Relaxed structures: Ni3Sn with Ag on 9 of 18 Ni sites and Al on 2 of 6 Sn sites

The cell and atoms relaxed within their starting symmetry. The learned potential PET-MAD chose the sites of any additives.

The crystal (Ag9Al2Ni9Sn4), relaxed in r2SCAN:
24
Lattice="7.1461 0.3406 -0.1107 0.9534 6.6427 -0.3414 0.5283 0.2445 7.6891" pbc="T T T"
Al 4.082 5.008 0.116
Ni 5.906 6.634 0.12
Ag 7.122 1.673 0.479
Ni 2.263 3.368 0.512
Sn 6.997 4.403 1.291
Ni 4.87 2.999 1.382
Ag 2.891 1.148 1.695
Ag 2.022 5.823 1.724
Ni 4.91 5.449 2.329
Sn 5.394 0.917 2.927
Ag 2.972 3.607 3.148
Ag 0.791 1.863 3.342
Ag 5.61 3.61 4.121
Ag 7.716 5.372 4.063
Sn 3.372 6.23 4.278
Ni 3.788 1.704 4.863
Ag 6.507 1.335 5.614
Ni 5.616 6.093 5.608
Ni 3.78 4.259 5.846
Sn 1.669 2.797 5.934
Ni 6.418 4.003 6.651
Ag 1.542 5.566 6.768
Ni 2.727 0.592 6.975
Al 4.57 2.282 7.06
